Relaxed structures: amorphous Ge18Si6Te76

A learned potential made each cell by melting and quenching, and set its density. DFT then relaxed only the atoms.

A cell of the glass (Ge14Si5Te60), relaxed in r2SCAN-D3:
79
Lattice="14.1359 0 0 0 14.1359 0 0 0 14.1359" pbc="T T T"
Te 3.951 0.417 0.393
Te 7.125 9.49 0.356
Te 10.257 12.253 0.465
Te 8.193 1.819 0.612
Ge 4.096 11.995 0.617
Ge 0.123 4.552 1.049
Te 8.328 6.137 1.061
Te 11.661 7.044 1.483
Te 0.349 7.098 1.487
Te 10.57 0.659 1.664
Te 6.524 11.805 1.743
Te 4.091 7.136 2.092
Te 13.629 13.889 2.112
Ge 7.865 3.853 2.24
Te 1.887 3.085 2.338
Te 12.057 3.866 2.349
Te 2.368 10.829 2.29
Te 5.304 3.452 2.387
Ge 6.783 7.854 2.461
Ge 13.738 2.091 3.336
Te 10.04 9.987 3.405
Ge 5.139 10.473 3.837
Ge 0.98 12.526 3.791
Si 4.389 5.355 3.861
Te 5.292 0.59 3.979
Te 11.458 7.764 4.153
Te 8.874 3.384 4.591
Te 7.788 9.654 4.945
Te 9.449 13.4 4.886
Ge 7.585 1.129 5.149
Te 2.305 4.478 5.071
Te 13.585 10.957 5.172
Te 2.844 8.718 5.324
Te 1.898 0.161 5.447
Te 6.028 6.173 5.619
Te 5.03 12.432 5.605
Te 13.464 1.955 5.91
Te 11.816 4.303 6.303
Te 8.688 11.603 6.829
Ge 1.119 9.907 6.91
Si 4.134 7.269 6.952
Te 9.662 7.151 7.063
Te 6.773 1.309 7.608
Te 11.357 9.215 7.662
Te 2.813 5.368 7.87
Ge 1.149 13.524 7.866
Te 13.878 7.953 7.994
Te 9.32 0.764 8.468
Te 5.256 8.799 8.648
Te 2.451 11.432 8.63
Te 12.787 13.42 8.553
Te 12.968 4.625 8.803
Te 2.166 1.582 8.915
Te 6.82 4.892 9.126
Ge 9.189 6.215 9.448
Te 4.158 0.068 10.183
Ge 10.793 4.515 10.202
Te 6.675 11.919 10.215
Ge 13.704 1.145 10.417
Ge 9.515 2.421 10.426
Si 6.152 7.145 10.359
Te 9.855 11.376 10.522
Te 12.637 11.171 11.157
Te 8.386 7.872 11.27
Te 7.319 3.381 11.517
Te 2.221 7.249 11.452
Te 12.287 7.695 11.589
Te 11.101 1.135 12.053
Si 2.814 0.711 12.307
Si 9.641 13.139 12.268
Te 0.639 13.644 12.266
Te 7.16 13.637 12.285
Te 2.89 3.264 12.371
Te 4.763 6.707 12.384
Te 4.045 10.908 12.357
Te 0.171 3.835 12.633
Te 11.321 5.214 12.664
Te 1.674 9.553 12.862
Te 12.024 9.746 13.501

A cell of the glass (Ge14Si5Te60), relaxed in r2SCAN-D3:
79
Lattice="14.1359 0 0 0 14.1359 0 0 0 14.1359" pbc="T T T"
Te 12.681 4.817 0.197
Ge 13.331 9.232 0.563
Te 11.224 12.147 0.773
Te 4.006 10.412 0.987
Ge 8.634 12.527 1.145
Te 11.805 7.115 1.418
Te 4.59 7.79 1.541
Si 9.844 1.714 2.08
Te 7.771 10.197 2.055
Te 8.829 4 2.429
Te 3.945 0.572 2.592
Te 1.355 5.407 2.712
Te 1.21 1.263 2.762
Te 8.004 0.143 2.952
Ge 10.395 9.652 3.04
Ge 11.931 12.885 3.211
Te 13.97 9.504 3.287
Te 0.339 12.347 3.547
Te 11.834 1.327 3.606
Ge 13.484 6.77 3.805
Te 4.129 12.306 3.893
Te 4.986 4.096 4.17
Ge 1.182 3.419 4.387
Te 9.123 7.688 4.465
Te 2.922 9.029 4.496
Te 10.462 11.553 4.892
Te 11.513 5.457 5.08
Te 8.931 3.676 5.177
Te 5.361 8.001 5.417
Te 6.543 2.169 5.477
Si 3.113 3.621 5.778
Te 13.391 3.614 6.142
Te 5.754 12.498 6.137
Te 0.361 6.574 6.543
Te 3.538 1.36 6.805
Te 0.864 0.564 6.928
Si 9.202 8.218 6.907
Te 1.57 9.095 6.997
Te 8.895 0.049 7.234
Te 2.796 5.419 7.541
Te 11.494 8.986 7.548
Te 11.528 0.91 7.557
Ge 5.535 9.146 7.735
Te 8.618 5.97 7.846
Te 7.953 10.084 8
Te 4.057 11.311 7.962
Te 13.614 11.687 8.576
Te 5.45 4.205 8.799
Ge 12.052 13.508 9.62
Si 8.462 0.605 9.672
Te 1.69 0.985 9.688
Te 4.972 7.372 9.688
Te 5.965 0.182 9.86
Ge 11.274 7.833 9.9
Te 0.973 8.111 9.972
Te 8.624 3.105 10.065
Te 13.087 5.981 10.232
Te 8.894 6.965 10.413
Ge 13.867 10.275 10.727
Te 11.225 3.589 10.953
Te 9.835 13.016 10.958
Si 4.936 4.121 11.219
Te 13.598 0.577 11.356
Te 2.594 4.868 11.681
Te 4.733 9.341 11.7
Ge 5.232 1.782 11.822
Te 11.605 9.596 11.814
Te 1.12 11.699 12.422
Te 2.877 0.851 12.578
Te 6.633 5.183 12.854
Ge 2.436 9.594 13.176
Te 7.105 13.014 13.217
Ge 10.245 4.171 13.417
Ge 5.95 7.67 13.459
Te 1.049 7.52 13.782
Te 8.305 8.835 13.833
Te 6.679 1.532 13.934
Te 10.624 1.531 13.854
Te 2.36 3.245 13.919

A cell of the glass (Ge15Si5Te62), relaxed in r2SCAN-D3:
82
Lattice="14.3077 0 0 0 14.3077 0 0 0 14.3077" pbc="T T T"
Ge 11.622 13.638 0.115
Ge 4.619 1.147 0.266
Te 6.098 8.591 0.393
Te 6.186 13.419 0.518
Te 13.705 6.126 0.555
Te 9.768 6.79 0.796
Te 1.747 9.145 0.954
Si 11.296 11.468 1.169
Ge 4.165 11.921 1.162
Ge 12.023 7.973 1.283
Te 6.763 4.229 1.576
Te 8.887 11.159 1.794
Te 13.135 0.518 1.877
Te 2.475 4.099 1.897
Ge 8.293 8.598 1.853
Ge 4.672 2.794 2.139
Ge 3.846 8.368 2.23
Te 2.302 13.307 2.308
Te 13.152 4.345 2.682
Te 5.036 10.52 3.209
Te 12.855 11.502 3.173
Te 10.305 3.18 3.529
Te 12.046 8.894 3.748
Te 2.386 6.848 3.845
Te 11.264 0.537 3.87
Te 7.632 8.101 4.344
Te 1.152 1.764 4.351
Te 4.863 1.537 4.496
Te 7.95 2.104 4.893
Te 13.569 5.911 4.9
Te 9.489 6.088 4.864
Te 5.375 5.602 5.26
Te 7.231 12.687 5.788
Te 0.248 13.912 5.82
Ge 7.647 4.509 5.874
Te 1.535 3.912 6.112
Ge 2.574 8.267 6.077
Te 2.554 12.279 6.083
Ge 4.178 3.448 6.182
Te 4.772 9.712 6.223
Te 9.835 12.382 6.475
Te 0.8 10.231 6.753
Te 9.218 9.85 7.447
Te 12.853 7.813 7.577
Te 11.669 3.94 7.742
Te 2.611 6.446 7.953
Te 4.763 2.115 8.465
Te 7.673 4.425 8.514
Te 6.125 12.756 8.494
Te 8.673 6.978 8.73
Te 5.398 8.454 8.674
Ge 11.189 6.239 8.853
Te 12.919 0.757 9.03
Ge 7.164 10.365 9.06
Te 2.163 1.843 9.223
Ge 0.234 6.494 9.35
Te 12.339 11.021 9.309
Ge 0.642 10.586 9.545
Te 8.905 1.48 9.68
Si 11.238 2.473 9.733
Te 1.93 12.846 10.051
Si 12.099 13.203 10.51
Te 9.591 13.208 10.623
Te 2.134 4.027 11.037
Te 0.92 8.522 11.038
Te 4.432 12.491 11.075
Te 11.781 6.233 11.396
Te 4.36 7.63 11.451
Te 7.974 9.856 11.568
Ge 12.031 3.673 11.723
Te 7.697 5.484 12.231
Si 6.688 7.814 12.326
Te 5.503 2.278 12.415
Te 0.127 3.051 12.594
Te 13.476 13.186 12.638
Te 3.046 10.741 13.398
Si 5.798 4.495 13.568
Te 3.633 5.882 13.648
Te 9.641 0.905 13.752
Te 12.321 9.848 13.838
Te 10.962 3.257 14.112
Te 2.155 0.367 14.246

A cell of the glass (Ge15Si4Te61), relaxed in r2SCAN-D3:
80
Lattice="14.2017 0 0 0 14.2017 0 0 0 14.2017" pbc="T T T"
Te 14.097 2.517 0.068
Te 8.449 8.503 0.069
Te 11.819 11.051 0.094
Te 10.068 0.873 0.178
Ge 12.563 14.03 0.236
Te 1.212 6.591 0.413
Ge 12.014 4.631 0.668
Te 4.049 2.906 0.929
Te 12.202 7.259 1.211
Te 7.912 4.666 1.45
Si 10.103 8.423 1.964
Te 10.261 3.523 2.494
Te 10.598 10.803 2.646
Te 3.992 8.775 2.652
Te 2.716 12.777 2.747
Te 2.514 6.435 2.881
Te 12.32 14.011 2.94
Te 6.978 0.685 3.037
Te 1.474 2.555 2.979
Ge 5.334 2.66 3.23
Te 14.122 10.038 3.385
Te 6.391 5.007 3.736
Ge 0.16 12.637 3.708
Si 2.393 10.356 3.782
Te 9.177 7.582 4.137
Te 13.191 2.798 4.253
Ge 10.506 5.374 4.47
Te 6.825 11.245 4.739
Te 13.03 5.494 5.13
Te 3.533 2.205 5.162
Ge 6.117 13.71 5.197
Ge 3.566 13.725 5.526
Te 3.99 5.953 5.857
Te 10.062 0.945 6.154
Te 0.097 13.44 6.168
Te 2.959 10.244 6.255
Te 10.758 11.381 6.324
Te 8.892 4.622 6.407
Te 1.862 4.591 6.919
Ge 8.248 11.103 6.909
Ge 7.629 0.317 6.996
Ge 0.861 11.284 7.494
Te 8.196 8.65 7.628
Te 10.69 3.115 7.811
Te 6.476 2.497 7.877
Te 1.161 7.04 8.12
Te 13.293 9.388 8.084
Te 5.683 5.949 8.214
Te 3.951 13.481 8.246
Te 11.377 13.066 8.471
Te 5.599 8.663 8.59
Te 7.529 12.674 8.848
Te 11.308 6.383 8.913
Si 13.666 6.047 9.719
Te 1.653 12.458 9.721
Te 0.127 3.602 9.854
Ge 12.005 10.942 9.868
Te 5.173 1.334 10.022
Te 7.8 5.742 10.506
Te 9.729 9.901 10.816
Te 12.692 0.282 11.265
Te 3.407 4.579 11.307
Ge 10.741 6.984 11.578
Te 2.962 8.94 11.616
Te 5.544 9.816 11.631
Te 9.959 0.05 11.674
Te 13.853 11.026 11.694
Ge 12.859 2.859 11.871
Te 13.559 7.186 11.926
Ge 5.877 5.006 12.03
Te 7.072 2.675 12.17
Te 10.697 4.225 12.499
Te 1.742 0.711 12.909
Ge 3.175 6.638 12.918
Si 9.514 10.574 13.262
Te 7.81 12.459 13.735
Te 5.438 0.984 13.755
Te 1.291 12.489 13.964
Te 5.482 6.501 14.112
Te 5.44 11.162 14.153

A cell of the glass (Ge14Si5Te61), relaxed in r2SCAN-D3:
80
Lattice="14.1999 0 0 0 14.1999 0 0 0 14.1999" pbc="T T T"
Ge 5.922 4.497 0.275
Te 2.252 12.612 0.398
Te 6.334 1.833 0.534
Te 7.006 12.706 0.737
Te 9.535 10.669 0.802
Te 9.896 3.924 0.918
Ge 2.981 7.524 1.23
Te 11.848 7.01 1.292
Te 2.919 1.544 1.504
Te 12.073 9.683 1.645
Te 5.414 8.306 1.691
Ge 7.778 5.098 2.054
Te 9.86 0.625 2.747
Te 13.442 3.135 2.671
Te 3.522 3.995 2.723
Te 5.195 10.787 2.906
Te 14.059 13.178 2.901
Te 8.927 7.275 2.966
Si 7.932 13.213 2.995
Ge 1.01 1.273 3.236
Te 1.64 6.563 3.285
Te 0.864 9.294 3.615
Te 7.573 3.472 4.114
Ge 11.826 13.831 4.149
Te 8.727 11.024 4.153
Te 5.852 13.813 4.352
Ge 4.455 2.551 4.908
Ge 12.833 3.351 5.156
Te 11.202 11.612 5.346
Te 7.596 7.664 5.456
Te 2.01 1.43 5.628
Te 4.395 10.007 5.585
Te 10.91 5.023 5.721
Te 2.946 12.492 5.65
Ge 6.883 5.206 5.886
Te 4.243 5.118 6.195
Ge 0.46 9.376 6.198
Te 12.411 1.04 6.258
Ge 6.846 12.062 6.287
Te 0.456 4.548 6.63
Te 12.223 8.573 6.651
Te 0.446 11.915 6.788
Te 8.689 14.172 7.003
Si 12.451 5.039 7.728
Te 2.199 8.207 7.753
Te 4.889 1.279 7.9
Te 7.627 4.288 8.273
Ge 4.948 3.82 8.397
Te 5.809 7.875 8.51
Te 9.101 10.187 8.496
Si 12.556 7.16 8.699
Ge 7.386 1.477 8.866
Ge 9.378 12.723 9.068
Te 5.568 12.015 9.152
Te 11.516 3.251 9.261
Si 6.842 9.825 9.611
Te 11.828 13.268 9.598
Te 0.484 7.775 9.957
Te 3.238 4.325 10.24
Te 10.592 7.273 10.274
Te 12.963 10.732 10.254
Te 1.174 11.992 10.412
Te 7.435 13.304 10.847
Te 4.658 7.023 11.427
Te 11.432 4.916 11.464
Te 3.562 1.507 11.672
Te 3.942 9.627 11.846
Te 9.641 1.306 11.922
Te 0.748 1.602 12.044
Te 7.072 9.467 12.139
Te 7.298 4.748 12.189
Te 9.706 10.551 12.25
Te 4.109 12.939 12.562
Ge 0.588 13.245 12.649
Te 13.818 6.787 13.396
Te 11.976 1.343 13.456
Si 8.319 2.827 13.475
Te 12.365 12.835 13.529
Te 3.465 5.492 13.761
Te 1.232 8.903 13.975

A cell of the glass (Ge14Si5Te60), relaxed in r2SCAN-D3:
79
Lattice="14.1359 0 0 0 14.1359 0 0 0 14.1359" pbc="T T T"
Te 6.525 7.367 0.006
Ge 0.326 12.024 0.342
Te 1.531 9.705 0.41
Te 11.613 0.413 0.523
Te 9.75 3.908 0.528
Si 8.401 8.59 1.211
Te 1.894 13.817 1.524
Te 7.86 11.011 1.594
Te 12.152 12.08 1.624
Te 4.578 7.834 1.882
Te 2.506 3.993 1.984
Te 12.756 6.181 2.026
Te 13.238 2.024 2.095
Ge 5.941 1.89 2.301
Si 11.584 3.962 2.252
Te 6.825 4.358 2.396
Te 3.686 12.13 2.664
Ge 4.537 5.439 2.94
Te 0.124 9.464 2.942
Te 7.763 0.223 3.235
Te 8.943 7.659 3.503
Te 3.884 1.877 3.996
Te 9.991 3.889 4.201
Ge 13.66 6.072 4.459
Te 1.613 7.7 4.456
Te 5.752 10.393 4.751
Si 8.061 9.372 5.113
Ge 6.971 12.735 5.097
Te 2.654 11.675 5.271
Te 14.068 3.686 5.403
Te 12.139 9.658 5.363
Te 11.159 0.427 5.512
Te 4.399 5.758 5.575
Te 9.279 11.586 5.615
Te 1.206 13.972 5.644
Te 5.57 2.347 6.122
Ge 11.554 2.968 6.07
Te 12.026 7.047 6.266
Te 7.1 5.526 6.352
Ge 12.987 13.365 6.871
Te 5.612 13.892 6.987
Te 7.938 8.012 7.278
Ge 12.673 10.982 7.616
Te 9.989 4.335 7.854
Te 2.687 3.171 8.121
Ge 1.906 0.674 8.297
Te 1.084 6.791 8.315
Te 0.994 10.501 8.351
Ge 7.257 10.731 8.721
Te 4.489 10.992 8.817
Te 3.752 7.004 8.858
Te 13.498 0.681 8.978
Te 0.385 4.271 9.255
Te 10.739 10.42 9.294
Te 11.949 8.049 9.958
Te 7.364 13.249 10.116
Te 6.621 2.699 10.233
Ge 9.069 3.612 10.236
Te 3.36 13.793 10.351
Te 10.015 13.777 10.703
Te 7.671 9.347 11.006
Ge 1.129 10.635 11.009
Si 3.637 10.304 11.109
Te 8.519 5.912 11.315
Te 11.152 2.494 11.409
Te 3.827 7.815 11.492
Te 3.412 3.845 11.777
Te 1.85 1.38 11.922
Te 12.623 5.002 11.945
Si 7.163 11.547 12.033
Te 14.012 12.792 12.003
Te 13.701 8.759 12.057
Ge 6.026 3.579 12.794
Te 4.76 11.617 12.987
Ge 10.437 5.91 13.063
Te 9.083 12.218 13.517
Te 2.098 5.308 13.751
Te 10.48 8.41 13.922
Te 5.772 1.159 13.973
